Relaxed surfaces of CaBaSiO4 (P3)

Miller indices refer to the conventional cell with roughly a = 5.7 Å, c = 7.2 Å. A slab's termination, or an adsorbate's site, needn't be the most stable one. Unless it was free, the lattice is the bulk crystal's, which may come from another functional.

A (0001) slab (8 Ba, 8 Ca, 32 O and 8 Si atoms), relaxed in r2SCAN with the first 26 atoms held:
56
Lattice="5.6728 0 0 0 9.8256 0 0 0 30.4731" pbc="T T F"
Ca 2.836 1.638 13.032
O 5.192 1.819 12.968
O 1.501 3.586 12.968
O 4.653 4.42 12.968
Ca 0 6.55 13.032
O 2.355 6.732 12.968
O 4.338 8.499 12.968
O 1.816 9.333 12.968
Si 0 3.275 13.591
Si 2.836 8.188 13.591
O 2.836 1.638 15.213
O 0 3.275 15.188
O 0 6.55 15.213
O 2.836 8.188 15.188
Ba 0 0 15.26
Ba 2.836 4.913 15.26
Si 2.836 1.638 16.831
Si 0 6.55 16.831
O 4.125 0.826 17.439
O 1.489 0.927 17.439
O 2.895 3.16 17.439
O 1.289 5.739 17.439
O 4.325 5.84 17.439
O 0.058 8.073 17.439
Ba 0 3.275 17.663
Ba 2.836 8.188 17.663
Ba 2.573 4.874 7.9
O 0.632 6.565 8.132
O 2.633 2.456 8.398
Si 0.081 6.291 9.621
O 4.232 5.648 9.716
Si 2.846 1.597 9.754
O 4.103 0.556 9.884
O 1.521 0.747 10.192
O 1.172 5.204 10.218
Ba 2.786 8.163 10.187
Ba 5.669 2.932 10.336
O 0.104 7.573 10.644
O 3.112 2.718 10.926
Ca 5.643 9.682 11.529
Ca 2.867 4.822 11.63
Ca 0.003 9.798 18.892
Ca 2.849 4.952 19.065
Ca 2.866 1.729 19.669
Ca 0.001 6.483 19.947
O 5.07 1.798 20.095
O 1.484 3.442 20.063
O 1.98 9.531 20.064
O 4.785 4.421 20.349
O 2.213 6.932 20.253
O 4.421 8.389 20.427
Si 0.056 3.146 20.852
Si 2.811 8.343 20.907
Ba 0.226 0.189 22.445
O 0.254 2.67 22.358
O 2.555 8.703 22.439

A (0001) slab (4 Ba, 4 Ca, 16 O and 4 Si atoms), relaxed in r2SCAN with the first 11 atoms held:
28
Lattice="5.6728 0 0 -2.8364 4.9128 0 0 0 29.1749" pbc="T T F"
Si 2.836 1.638 13.13
O 4.125 0.826 13.738
O 1.489 0.927 13.738
O 2.895 3.16 13.738
Ba 0 3.275 13.962
Ca 0 0 15.213
Ca 2.836 1.638 16.644
O -0.481 1.819 16.58
O 1.501 3.586 16.58
O -1.02 4.42 16.58
Si 0 3.275 17.203
Ca 0 0 7.926
O -0.537 1.81 9.061
O 1.538 3.543 9.061
O -1 4.473 9.061
Ca 2.836 1.638 9.426
Si 0 3.275 9.648
O 0 3.275 11.251
O 2.836 1.638 11.515
Ba 0 0 11.656
O 2.836 1.638 18.744
O 0 3.275 18.796
Ba 0 0 19.041
Si 2.836 1.638 20.382
O 1.52 0.867 20.931
O 4.162 0.883 20.931
O 2.827 3.163 20.931
Ba 0 3.275 21.341

A (11-20) slab (8 Ba, 8 Ca, 32 O and 8 Si atoms), relaxed in r2SCAN with the first 24 atoms held:
56
Lattice="7.3133 0 0 0 9.8256 0 0 0 27.158" pbc="T T F"
O 1.41 8.006 11.603
Ca 0.043 0 12.084
Ba 3.702 0 12.084
O 5.881 1.753 12.142
Ca 1.473 3.275 12.084
O 3.655 3.275 12.084
Si 5.273 3.275 12.084
Si 2.032 6.55 12.084
O 3.63 6.55 12.084
Ba 6.105 6.55 12.084
O 5.881 4.087 13.373
O 1.41 6.239 13.585
O 5.881 8.898 13.573
O 1.41 0.493 13.9
O 1.41 3.093 14.439
Si 2.032 1.638 14.92
O 3.63 1.638 14.92
Ba 6.105 1.638 14.92
Ca 0.043 4.913 14.92
Ba 3.702 4.913 14.92
Ca 1.473 8.188 14.92
O 3.655 8.188 14.92
Si 5.273 8.188 14.92
O 5.881 6.666 14.979
O 1.464 0.815 8.218
O 6.444 8.707 8.185
Ba 6.128 1.298 8.934
O 3.742 8.09 8.953
Ca 1.545 8.657 9.005
O 1.361 3.308 9.131
O 3.702 2.091 9.226
Si 5.36 8.041 9.202
Si 2.103 1.848 9.273
Ca 0.004 4.928 9.396
O 5.778 6.461 9.403
Ba 3.653 4.844 9.656
O 5.707 8.885 10.612
O 5.873 3.972 10.723
O 1.581 1.258 10.771
O 1.41 5.41 11.067
O 5.871 9.006 16.224
O 1.427 1.29 16.417
O 5.791 3.929 16.361
O 1.704 5.728 16.579
Ba 3.628 0.007 17.33
O 1.31 8.255 17.282
Ca 7.307 0.164 17.633
O 5.649 1.591 17.717
Si 5.485 3.218 17.849
Si 2.058 6.862 17.772
O 3.634 7.202 17.94
Ba 6.041 6.263 17.996
O 3.953 3.622 18.247
Ca 1.693 4.118 18.419
O 6.71 3.823 18.752
O 1.309 6.228 19.055

A (01-12) slab (8 Ba, 8 Ca, 32 O and 8 Si atoms), relaxed in r2SCAN with the first 28 atoms held:
56
Lattice="5.6728 0 0 0 12.2486 0 0 0 28.4905" pbc="T T F"
Ba 2.836 0.592 11.781
O 2.836 8.751 11.791
O 4.653 5.178 11.931
O 0.058 0.551 12.029
Si 0 6.468 12.114
O 1.501 5.847 12.428
Ca 2.836 3.967 12.733
Ba 0 10.092 12.731
Si 0 1.409 13.426
O 4.325 2.342 13.362
O 1.289 2.423 13.423
O 5.192 7.264 13.483
Ca 2.836 7.448 13.541
O 2.836 11.363 13.767
O 0 0.443 14.724
Ba 0 4.533 14.714
O 1.816 9.119 14.864
O 2.895 4.492 14.963
Si 2.836 10.409 15.048
O 4.338 9.788 15.362
Ba 2.836 1.785 15.664
Ca 0 7.908 15.666
O 1.489 6.283 16.296
Si 2.836 5.35 16.36
O 4.125 6.364 16.356
O 2.355 11.205 16.417
Ca 0 11.389 16.474
O 0 3.055 16.7
O 3.007 3.986 8.385
Ba 5.659 8.896 8.905
O 2.823 8.616 9.107
O 1.499 1.665 9.266
Si 2.717 2.766 9.371
Ca 5.638 0.167 9.761
O 4.098 1.937 9.82
Ba 2.851 6.069 9.943
O 1.448 10.564 10.329
O 4.162 10.597 10.314
Si 2.817 9.627 10.408
O 2.179 3.552 10.749
O 5.669 7.287 10.714
Ca 0.003 3.135 10.927
O 0.48 9.043 17.393
O 2.818 4.513 17.755
Ba 2.967 8.573 17.808
O 4.284 1.226 17.984
Si 5.622 2.2 18.083
O 1.377 1.408 18.289
Ba 5.652 5.667 18.495
O 4.566 10.534 18.696
Ca 2.735 11.738 18.691
Si 0.084 9.426 18.95
Ca 3.023 2.831 19.103
O 5.295 3.214 19.339
O 5.178 8.011 19.526
O 1.46 10.075 19.514

A (10-10) slab (12 Ba, 12 Ca, 48 O and 12 Si atoms), relaxed in r2SCAN with the first 34 atoms held:
84
Lattice="7.3133 0 0 0 11.3457 0 0 0 30.5384" pbc="T T F"
Ca 0.043 2.836 12.813
Ba 3.702 2.836 12.813
Ca 0.043 8.509 12.813
Ba 3.702 8.509 12.813
O 1.41 1.02 13.306
O 1.41 6.693 13.306
O 1.41 4.172 14.139
O 1.41 9.844 14.139
Si 2.032 0 14.45
O 3.63 0 14.45
Ba 6.105 0 14.45
Si 2.032 5.673 14.45
O 3.63 5.673 14.45
Ba 6.105 5.673 14.45
O 5.881 2.778 14.566
O 5.881 8.451 14.566
O 1.41 0.481 15.906
O 1.41 6.154 15.906
Ca 1.473 2.836 16.088
O 3.655 2.836 16.088
Si 5.273 2.836 16.088
Ca 1.473 8.509 16.088
O 3.655 8.509 16.088
Si 5.273 8.509 16.088
O 5.881 4.184 16.798
O 5.881 9.857 16.798
O 5.881 1.547 16.9
O 5.881 7.22 16.9
Ca 0.043 0 17.726
Ba 3.702 0 17.726
Ca 0.043 5.673 17.726
Ba 3.702 5.673 17.726
O 1.41 3.857 18.219
O 1.41 9.529 18.219
Ca 0.243 5.621 8.069
Ba 3.057 0.167 8.521
O 1.108 3.78 8.554
O 1.223 7.259 8.974
O 3.442 8.885 8.993
O 1.032 9.952 9.052
O 3.453 2.676 9.419
O 5.884 5.582 9.428
Ba 5.949 8.675 9.445
O 5.431 0.051 9.533
Ba 5.994 2.726 9.547
Si 1.924 8.656 9.49
Si 1.894 2.959 9.747
O 1.147 1.501 9.869
Si 5.376 5.744 11.001
Ca 1.62 6.046 11.123
O 1.688 8.616 11.136
Si 5.137 11.341 11.137
O 1.617 3.731 11.17
O 3.828 6.171 11.162
Ca 1.208 11.115 11.253
O 3.538 11.134 11.339
O 6.263 6.978 11.638
O 5.76 4.353 11.808
O 6.026 10.092 11.791
O 5.752 1.334 11.868
O 1.529 7.016 18.974
O 1.401 1.34 19.194
O 3.764 8.57 19.219
O 3.572 2.907 19.348
Si 2.169 8.518 19.298
Ba 5.992 2.819 19.387
Si 1.986 2.885 19.426
Ba 6.296 8.478 19.435
O 5.792 5.558 19.507
O 5.779 11.34 19.478
O 1.306 3.493 20.833
O 1.69 8.932 20.806
Ca 1.459 5.854 20.912
Ca 1.519 11.204 20.961
Si 5.31 5.668 21.097
Si 5.45 11.287 21.1
O 3.695 6.035 21.225
O 3.82 11.302 21.374
O 6.438 1.118 21.737
O 6.201 6.898 21.69
O 6.051 9.89 21.659
O 5.718 4.273 21.829
Ba 4.065 8.53 22.145
Ca 7.181 2.951 22.455
